Relaxed structures: amorphous C34Si30N19H17 at 2.119 g/cm³

A learned potential made each cell by melting and quenching, and DFT then relaxed it at 0 K.

A cell of the glass, at a fixed density (C38H19N21Si34), relaxed in r2SCAN+rVV10:
112
Lattice="11.0561 0 0 0 11.0561 0 0 0 11.0561" pbc="T T T"
C 9.225 3.472 0.108
C 4.916 4.902 0.213
C 9.368 4.863 0.262
Si 3.211 5.684 0.534
C 8.107 10.069 0.474
C 5.449 10.679 0.536
Si 10.961 9.854 0.652
H 6.443 6.356 0.778
Si 3.605 8.132 0.77
N 5.307 3.659 1.03
N 2.331 10.889 1
H 9.229 1.565 1.072
H 9.231 5.323 1.238
C 6.723 10.107 1.167
C 8.931 2.596 1.29
C 9.199 9.855 1.278
H 6.48 9.065 1.438
H 7.841 2.571 1.46
C 1.211 0.078 1.553
Si 3.972 10.825 1.666
H 6.871 10.587 2.145
N 3.928 9.111 2.242
Si 1.895 4.898 2.306
H 9.008 9.804 2.353
H 0.79 7.173 2.48
Si 4.757 3.142 2.554
C 4.25 1.259 2.654
C 0.087 4.353 2.826
Si 9.694 3.124 2.918
Si 0.952 1.275 3.248
C 1.192 6.417 3.172
C 3.35 4.228 3.433
N 10.329 1.67 3.611
C 11.032 5.494 3.591
Si 3.702 8.268 3.729
N 6.044 2.816 3.764
N 8.544 4.067 3.868
C 3.625 1.25 4.131
Si 5.42 1.256 4.068
C 2.265 7.008 4.094
Si 2.56 2.738 4.323
N 4.964 7.07 4.294
Si 9.345 5.431 4.581
Si 3.651 5.819 4.568
N 8.333 6.864 4.659
N 1.066 0.4 4.843
Si 7.133 3.616 4.811
N 2.97 9.4 4.852
N 6.194 0.132 5.045
Si 6.551 6.73 5.13
Si 2.744 0.013 5.154
Si 10.572 1.097 5.25
Si 1.701 8.294 5.319
N 6.297 5.018 5.503
C 0.103 9.198 5.726
C 9.749 9.574 5.655
C 9.28 10.872 5.661
Si 7.605 0.543 6.037
Si 8.81 7.903 6.045
N 2.326 2.822 6.059
N 9.4 4.878 6.231
N 10.633 2.43 6.343
C 7.677 2.453 6.257
N 3.658 5.478 6.303
H 4.96 9.262 6.455
Si 5.191 10.696 6.478
C 7.051 7.782 6.625
N 3.623 0.399 6.651
Si 5.114 4.668 6.758
N 4.989 2.933 6.949
Si 9.215 3.263 6.854
N 1.822 7.64 6.931
Si 0.965 3.246 7.005
Si 3.504 2.08 7.094
N 0.902 5.013 7.124
N 10.097 7.364 7.151
Si 2.325 6.022 7.311
Si 10.353 5.696 7.37
Si 0.383 8.467 7.44
C 6.53 0.279 7.598
Si 6.403 2.178 7.659
C 6.53 8.053 7.794
H 5.582 5.231 8.05
H 9.248 10.536 8.265
H 0.877 1.347 8.464
C 1.28 2.357 8.64
C 9.403 3.683 8.712
C 2.763 2.331 8.8
C 9.702 5.073 8.948
C 6.029 8.491 8.917
C 0.524 9.245 9.142
Si 6.545 10.333 9.139
C 9.328 10.333 9.336
C 6.5 2.843 9.401
H 7.029 3.802 9.361
H 0.773 2.773 9.514
Si 2.781 6.555 9.531
C 10.632 9.965 9.839
H 4.294 0.204 9.94
C 9.295 2.975 9.875
H 7.143 2.192 10.009
C 3.324 2.668 9.982
Si 5.01 7.441 10.116
C 8.172 10.275 10.072
C 9.661 5.645 10.209
H 6.755 5.607 10.266
H 9.822 6.716 10.322
C 5.278 10.941 10.288
Si 4.996 3.26 10.412
Si 1.637 8.424 10.518
H 2.612 2.846 10.802
C 5.956 5.964 10.927

A cell of the glass, at a fixed density (C39H20N22Si34), relaxed in r2SCAN+rVV10:
115
Lattice="11.1136 0 0 0 11.1136 0 0 0 11.1136" pbc="T T T"
H 8.017 3.602 0.038
C 8.74 4.429 0.03
Si 0.383 1.558 0.134
H 8.082 5.33 0.127
Si 0.393 4.517 0.245
N 8.427 10.21 0.245
Si 3.21 2.938 0.394
Si 2.433 6.862 0.373
Si 9.334 8.771 0.647
C 5.028 5.047 0.681
N 5.405 9.529 0.703
H 5.368 6.013 1.048
C 9.797 4.38 1.126
C 3.921 4.458 1.133
Si 7.078 9.559 1.196
N 5.693 1.289 1.263
N 8.282 1.699 1.335
C 7.863 7.95 1.312
C 1.351 5.653 1.353
Si 4.132 0.513 1.518
C 10.969 8.486 1.527
N 3.08 1.854 1.81
C 3.419 7.566 1.819
C 11.045 1.719 1.944
Si 9.513 2.745 1.967
Si 8.008 6.385 1.973
C 9.662 5.603 2.109
Si 4.503 8.982 2.116
H 0.676 2.493 2.181
H 6.914 5.432 2.216
H 0.199 9.244 2.23
Si 0.045 6.726 2.25
Si 7.016 1.131 2.356
Si 2.818 5.07 2.485
N 7.163 10.543 2.64
N 3.798 10.448 2.708
C 3.352 6.754 2.942
Si 2.881 2.267 3.515
N 9.118 3.361 3.541
Si 0.176 0.866 3.612
C 5.399 8.66 3.705
N 3.133 3.968 3.806
N 1.183 10.569 3.778
Si 9.438 5.022 3.865
H 0.806 9.637 3.914
N 6.99 1.725 4.04
C 0.402 6.707 4.083
Si 6.668 9.886 4.142
Si 2.903 10.683 4.192
N 1.323 1.967 4.253
C 3.832 6.956 4.261
N 9.822 0.826 4.643
C 8.008 6.12 4.612
H 1.129 7.355 4.581
C 8.009 7.465 4.596
Si 8.617 2.164 4.663
C 4.803 7.856 4.67
C 3.826 1.197 4.792
C 10.887 5.743 4.79
C 7.942 8.729 4.89
H 3.373 6.343 5.036
Si 5.837 0.859 5.108
H 3.096 9.548 5.114
Si 3.273 3.982 5.571
H 11.09 5.568 5.843
Si 1.325 1.921 6.03
C 3.241 2.099 6.038
H 2.203 4.843 6.11
C 5.057 7.98 6.146
Si 10.143 0.365 6.33
Si 7.663 5.752 6.402
H 5.552 8.911 6.437
N 0.149 3.038 6.515
N 4.687 4.199 6.541
H 5.68 7.157 6.521
N 0.757 0.377 6.605
Si 9.582 3.042 6.625
H 4.114 7.907 6.699
Si 8.495 9.144 6.679
N 10.108 9.763 6.652
N 6.081 1.395 6.792
N 8.875 4.605 6.942
Si 0.727 9.773 7.004
Si 4.764 2.473 7.128
C 8.275 7.377 7.279
N 7.463 10.224 7.379
C 9.174 1.443 7.669
Si 7.398 0.684 7.918
N 6.676 5.205 7.958
Si 5.014 4.819 8.115
H 11.11 1.845 8.484
Si 8.319 5.083 8.51
C 8.704 6.942 8.496
C 10.124 1.525 8.822
H 0.042 5.083 8.766
C 4.697 3.093 8.936
C 3.914 6.01 8.95
C 9.569 7.613 9.294
N 7.08 0.973 9.729
C 10.689 4.879 9.73
H 1.508 3.123 9.751
C 9.384 4.56 9.836
C 3.305 6.385 9.953
C 4.401 2.396 10.072
C 10.35 8.112 10.126
C 9.982 1.351 10.163
H 3.878 10.101 10.391
C 1.425 10.014 10.527
Si 5.575 0.978 10.596
C 1.319 0.077 10.83
C 1.453 3.045 10.849
Si 8.437 0.776 10.905
H 5.625 4.622 10.986
Si 0.813 8.425 11.035
C 4.584 10.564 11.077

A cell of the glass, at a fixed density (C38H19N21Si34), relaxed in r2SCAN+rVV10:
112
Lattice="11.0561 0 0 0 11.0561 0 0 0 11.0561" pbc="T T T"
N 4.023 6.549 0.335
Si 2.44 7.607 0.336
N 9.072 7.88 0.328
C 10.353 2.583 0.514
Si 11.019 0.732 0.69
H 3.016 10.025 0.668
Si 8.599 2.073 0.765
Si 10.269 6.662 0.79
H 1.835 2.87 1.031
Si 4.218 3.579 1.125
C 7.374 3.611 1.064
N 0.983 6.951 1.2
C 2.995 9.113 1.275
C 9.151 0.363 1.407
C 5.96 3.486 1.546
C 10.956 3.439 1.55
C 1.237 3.602 1.587
Si 5.103 6.359 1.72
N 6.783 6.555 1.653
Si 8.134 7.711 1.798
H 0.885 0.745 1.856
C 8.532 10.426 1.967
H 10.339 4.028 2.225
Si 7.79 5.183 2.319
C 1.949 4.509 2.411
C 9.347 6.306 2.351
H 5.93 3.356 2.639
C 3.278 4.217 2.608
C 3.381 9.202 2.554
C 7.853 9.424 2.566
Si 1.059 6.157 2.806
H 3.694 10.178 2.936
N 4.482 6.576 3.327
C 10.404 6.037 3.361
Si 3.4 7.876 3.84
C 7.102 9.749 3.792
N 7.387 4.751 3.886
H 0.957 9.397 3.964
H 7.12 10.812 4.04
Si 4.121 4.993 4.094
N 1.937 6.954 4.086
H 6.401 7.857 4.279
H 5.258 4.155 4.469
C 6.354 8.917 4.557
Si 10.195 5.608 5.022
C 0.706 9.409 5.026
N 2.593 1.94 5.107
H 9.321 4.104 5.305
N 3.57 8.772 5.341
Si 7.942 4.937 5.399
C 10.498 9.342 5.37
N 3.279 5.201 5.617
Si 1.848 6.188 5.632
H 10.689 1.757 5.712
N 0.534 5.078 5.844
N 8.888 6.3 5.906
C 9.313 9.213 5.901
C 2.918 1.305 6.025
Si 5.157 9.1 5.979
H 8.759 10.129 6.141
H 8.45 2.116 6.35
Si 2.061 8.981 6.253
C 10.618 2.112 6.745
N 1.805 7.389 6.904
Si 8.836 7.702 6.895
N 4.98 10.521 6.967
Si 0.42 3.806 7.068
C 7.171 4.463 7.079
C 9.117 2.099 7.223
C 5.995 3.787 7.184
Si 3.448 4.553 7.194
C 5.716 7.753 7.153
H 0.157 1.397 7.337
H 10.95 9.3 7.344
Si 3.432 0.159 7.396
C 4.826 3.378 7.506
N 2.223 10.06 7.631
C 7.155 7.826 7.741
N 2.03 3.752 7.819
C 5.141 6.69 7.796
Si 8.653 3.658 8.217
Si 8.506 0.66 8.303
Si 6.693 5.946 8.319
C 3.902 6.072 8.315
C 10.286 4.404 8.351
C 10.85 9.013 8.378
Si 2.345 7.025 8.518
C 9.976 7.702 8.486
Si 5.552 10.92 8.573
N 4.022 0.848 8.855
C 6.823 1.126 8.957
C 7.223 8.682 8.954
Si 10.68 6.059 9.071
Si 4.516 2.467 9.183
Si 1.351 9.635 9.202
N 1.373 5.881 9.305
Si 10.023 10.429 9.406
Si 1.865 4.19 9.545
H 5.136 8.71 9.538
C 6.307 2.246 9.565
C 6.025 9.36 9.554
N 6.234 5.184 9.822
N 2.326 8.272 9.758
Si 8.849 8.542 9.816
Si 4.498 5.455 10.032
Si 7.226 3.762 10.186
Si 10.733 3.858 10.243
C 3.633 3.77 10.329
C 0.515 10.878 10.286
H 8.33 1.774 10.4
N 10.154 5.468 10.641
H 6.208 9.651 10.597

A cell of the glass, at a fixed density (C38H19N21Si33), relaxed in r2SCAN+rVV10:
111
Lattice="10.9958 0 0 0 10.9958 0 0 0 10.9958" pbc="T T T"
H 2.664 7.747 0.173
N 10.337 7.913 0.16
N 2.755 10.304 0.241
C 5.456 9.35 0.314
C 9.143 1.661 0.488
H 8.211 1.111 0.579
C 2.322 5.715 0.734
C 2.909 6.967 0.898
Si 1.216 10.613 1.056
N 8.255 6.487 1.227
H 8.701 10.125 1.243
Si 4.103 10.136 1.262
Si 1.416 1.905 1.45
C 9.829 2.154 1.472
Si 6.974 7.594 1.471
Si 10.342 8.415 1.838
H 6.645 0.328 1.908
C 10.842 2.628 2.201
N 0.801 9.309 2.153
C 8.89 9.609 2.19
C 4.508 0.628 2.324
N 3.96 3.803 2.294
Si 3.983 7.338 2.326
Si 2.484 4.819 2.352
C 5.686 6.67 2.429
C 5.91 0.749 2.587
C 7.69 8.885 2.677
Si 3.552 2.203 2.805
C 10.667 3.966 2.763
N 9.476 4.437 2.794
Si 8.875 6.007 2.791
C 3.671 9.055 2.793
H 9.249 10.349 2.918
Si 4.984 5.016 3.036
N 10.247 7.109 2.972
C 0.909 4.667 3.34
H 6.296 1.299 3.445
N 3.468 5.926 3.44
Si 1.872 8.978 3.448
Si 3.821 10.564 3.839
C 7.324 8.747 3.982
H 5.749 4.418 4.148
Si 0.334 6.375 4.074
Si 6.32 7.206 4.146
H 1.189 4.066 4.226
N 7.804 6.153 4.197
N 1.646 7.528 4.389
N 2.13 10.384 4.384
C 3.752 2.032 4.738
Si 3.096 6.65 5.042
C 4.12 0.779 5.209
H 0.539 2.075 5.287
C 4.874 7.373 5.394
H 9.194 0.495 5.483
N 10.417 5.792 5.452
Si 8.102 9.107 5.617
Si 8.693 6.099 5.683
Si 1.807 10.941 5.982
C 1.177 1.777 6.132
C 8.993 10.657 6.166
Si 2.853 2.672 6.266
H 8.11 3.797 6.358
C 3.739 0.248 6.546
C 2.283 5.763 6.513
N 8.517 7.662 6.5
C 5.047 8.275 6.485
C 7.542 10.472 6.643
C 7.894 4.798 6.748
H 6.811 4.963 6.658
C 3.046 4.463 6.93
H 4.137 4.633 6.877
Si 0.38 5.613 6.917
N 0.818 9.854 6.883
Si 4.988 10.006 7.254
C 6.569 10.974 7.41
C 3.281 1.263 7.526
Si 10.25 10.508 7.519
C 2.544 6.987 7.574
Si 0.487 2.353 7.796
H 8.127 4.837 7.814
N 10.917 7.08 7.774
Si 1.181 8.279 7.753
H 6.65 0.927 7.952
H 2.873 4.251 8.011
Si 4.205 7.779 8.039
C 0.051 4.146 8.069
H 9.946 4.184 8.111
Si 9.333 7.717 8.051
H 9.141 1.51 8.182
C 10.159 1.171 8.421
N 9.766 9.284 8.652
N 4.067 9.421 8.661
C 2.659 0.962 8.766
C 1.7 1.94 9.228
Si 2.712 6.139 9.272
C 4.486 6.425 9.314
N 8.477 6.962 9.348
Si 6.809 7.406 9.344
N 1.442 8.97 9.323
Si 2.751 10.149 9.501
C 5.675 6.011 9.786
Si 0.331 4.282 10.031
Si 10.834 9.123 10.033
Si 10.479 1.19 10.258
H 5.803 5.142 10.437
C 1.024 2.32 10.481
C 1.79 5.287 10.483
N 9.994 4.944 10.716
Si 9.355 6.443 10.821
N 10.972 10.625 10.845
C 6.32 8.496 10.917

A cell of the glass, at a fixed density (C38H19N21Si34), relaxed in r2SCAN+rVV10:
112
Lattice="11.0561 0 0 0 11.0561 0 0 0 11.0561" pbc="T T T"
Si 9.103 5.241 0.117
C 0.353 1.836 0.166
C 9.684 6.945 0.39
C 10.367 0.991 0.484
C 7.275 5.042 0.523
C 8.353 9.842 0.523
Si 0.541 3.655 0.637
C 2.83 0.759 1.147
Si 4.664 1.26 1.063
C 0.697 8.894 1.117
N 10.101 4.336 1.211
C 5.761 10.887 1.155
Si 10.676 7.554 1.645
C 1.694 9.62 1.561
C 2.761 10.369 1.561
Si 4.646 4.155 1.656
C 6.848 4.606 1.727
H 3.723 9.849 1.652
H 2.365 1.437 1.874
C 8.543 10.184 2.017
Si 9.536 0.802 2.159
C 1.448 4.242 2.174
N 4.915 2.528 2.252
C 2.902 4.388 2.341
H 8.998 9.354 2.581
Si 10.713 4.921 2.726
Si 6.801 10.677 2.654
C 8.303 1.995 2.884
N 10.838 6.653 3.047
Si 8.014 3.844 3.185
C 7.193 1.301 3.251
H 2.442 2.563 3.445
C 2.218 3.634 3.363
C 0.034 0.662 3.519
H 5.362 9.1 3.642
Si 5.776 2.337 3.731
N 9.563 4.356 3.9
N 5.904 9.905 3.947
H 6.043 4.784 4.329
N 0.833 0.448 4.355
C 6.601 3.846 4.4
H 10.357 9.445 4.467
Si 0.019 7.092 4.706
N 4.953 1.405 4.907
Si 1.878 4.434 5.024
C 1.769 6.391 4.979
C 10.88 8.859 5.226
C 2.739 7.157 5.315
H 0.824 9.294 5.314
Si 5.161 10.774 5.251
H 6.921 3.668 5.433
N 3.455 10.139 5.48
Si 2.233 0.39 5.631
Si 9.776 4.587 5.657
Si 3.707 2.105 5.836
C 3.434 3.903 5.832
N 10.011 6.313 5.766
C 0.443 4 6.119
Si 3.272 8.578 6.328
C 4.277 4.672 6.446
H 9.105 9.255 6.416
H 6.014 5.721 6.528
C 10.131 8.9 6.589
H 7.032 9.969 6.564
H 6.614 1.837 6.712
H 5.634 7.961 6.7
H 8.072 0.9 6.843
N 8.68 4.064 6.77
C 6.273 10.723 6.825
H 7.594 6.802 6.947
C 5.094 5.467 7.058
C 7.053 0.985 7.237
N 1.767 0.449 7.28
Si 9.887 7.156 7.298
C 4.776 8.242 7.335
H 10.582 9.618 7.271
C 0.743 4.019 7.445
H 1.804 3.851 7.686
N 2.12 8.664 7.678
C 8.121 6.758 7.916
Si 3.282 1.341 7.955
Si 5.299 9.864 8.145
Si 8.264 4.742 8.213
Si 2.261 10.238 8.347
N 0.137 6.555 8.359
Si 4.539 6.667 8.363
N 3.921 10.827 8.525
C 7.212 1.459 8.695
Si 1.597 7.381 8.794
C 6.752 3.956 9.015
Si 0.005 4.89 8.95
N 2.941 6.153 8.961
C 6.362 2.651 9.131
Si 7.168 7.721 9.28
C 2.996 2.387 9.437
N 6.385 9.384 9.424
N 9.458 4.673 9.548
C 8.123 1.038 9.635
N 5.75 6.726 9.609
N 10.115 9.376 9.728
Si 2.827 4.501 9.837
N 1.552 10.544 9.859
Si 4.749 2.527 10.196
Si 5.983 5.136 10.239
N 1.134 4.544 10.293
Si 0.694 9.082 10.28
Si 9.41 10.867 10.373
Si 1.921 1.09 10.528
H 8.068 1.702 10.517
Si 8.946 8.332 10.629
C 4.43 4.308 10.833
Si 6.679 10.164 10.927

A cell of the glass, at a fixed density (C39H19N23Si34), relaxed in r2SCAN+rVV10:
115
Lattice="11.141 0 0 0 11.141 0 0 0 11.141" pbc="T T T"
N 7.189 2.993 0.015
N 4.474 1.58 0.056
Si 6.188 1.729 0.07
H 6.954 5.292 0.215
Si 2.339 5.682 0.231
H 6.917 7.573 0.177
Si 3.013 2.508 0.384
Si 1.559 11.048 0.492
Si 8.51 3.738 0.615
N 10.943 10.746 0.631
N 10.54 6.542 0.721
Si 9.385 7.813 0.703
C 7.605 7.196 0.933
C 7.512 5.756 1.038
H 9.397 2.005 1.326
C 7.048 10.029 1.475
N 1.72 5.495 1.824
C 8.148 4.906 1.929
H 10.994 2.291 2.022
Si 5.227 9.601 1.976
N 2.66 2.752 2.073
Si 9.931 11.033 2.139
C 2.031 0.007 2.238
H 7.621 0.931 2.159
C 10.039 1.798 2.214
Si 0.216 6.338 2.249
N 9.449 8.695 2.166
C 7.957 11.029 2.27
Si 7.631 8.406 2.46
H 1.227 10.602 2.761
Si 2.51 4.316 2.892
H 9.562 2.249 3.092
H 4.963 7.147 3.124
C 4.672 8.201 3.127
Si 2.148 1.546 3.231
C 8.749 5.383 3.175
N 0.749 7.803 3.188
Si 3.416 10.485 3.303
C 10.07 5.857 3.355
H 7.886 10.831 3.362
C 4.168 4.718 3.481
Si 10.402 8.691 3.599
N 10.703 10.401 3.613
C 3.524 8.644 3.753
C 5.193 4.293 4.056
Si 2.103 7.625 4.202
C 1.405 3.917 4.35
C 1.117 2.574 4.406
N 2.97 0.545 4.544
H 6.07 1.586 4.546
C 8.082 5.473 4.461
C 6.223 3.74 4.805
Si 9.581 6.361 5.072
N 9.599 8.17 5.061
Si 10.799 0.015 5.165
C 7.429 4.401 5.154
C 6.028 2.32 5.363
C 0.536 1.722 5.491
H 6.08 10.207 5.744
H 5.041 2.189 5.826
C 1.728 6.76 5.784
Si 1.007 4.971 5.876
Si 1.998 0.561 6.021
C 9.216 11.059 5.95
C 8.188 3.76 6.235
C 10.361 5.144 6.233
N 0.899 10.322 6.228
Si 8.925 9.3 6.308
C 9.594 3.988 6.495
Si 7.414 2.137 6.643
Si 10.48 2.331 6.843
H 5.106 9.167 6.805
C 5.997 9.814 6.765
C 9.044 1.066 6.918
C 1.705 7.421 6.905
H 1.811 4.366 6.984
C 7.243 9.075 7.195
N 9.956 8.853 7.666
Si 0.348 9.614 7.731
C 2.589 0.869 7.776
C 1.568 8.121 8.031
Si 5.605 0.047 8.053
H 9.95 5.876 8.113
N 6.741 1.381 8.166
C 3.803 0.639 8.34
C 7.302 8.333 8.347
N 0.104 2.42 8.495
Si 8.404 1.082 8.704
Si 9.096 7.99 8.877
Si 1.163 1.155 9.047
H 8.533 5.634 9.104
C 9.479 6.192 9.07
N 0.234 10.745 9.088
Si 9.756 2.942 9.244
C 6.109 7.985 9.164
H 5.953 6.915 9.325
H 4.771 3.531 9.406
H 4.501 5.347 9.451
Si 1.855 7.215 9.537
C 5.282 8.871 9.775
C 5.588 10.345 9.761
C 4.245 4.369 9.863
N 1.123 5.773 10.036
N 8.562 11.11 10.028
Si 3.997 0.207 10.164
Si 10.13 10.352 10.305
Si 10.563 5.585 10.431
N 9.636 8.699 10.382
N 1.831 1.422 10.688
N 9.894 3.929 10.697
C 3.34 4.221 10.847
N 2.869 10.142 10.79
N 2.923 7.31 10.865
Si 7.032 10.776 10.883
Si 3.948 8.767 11.104
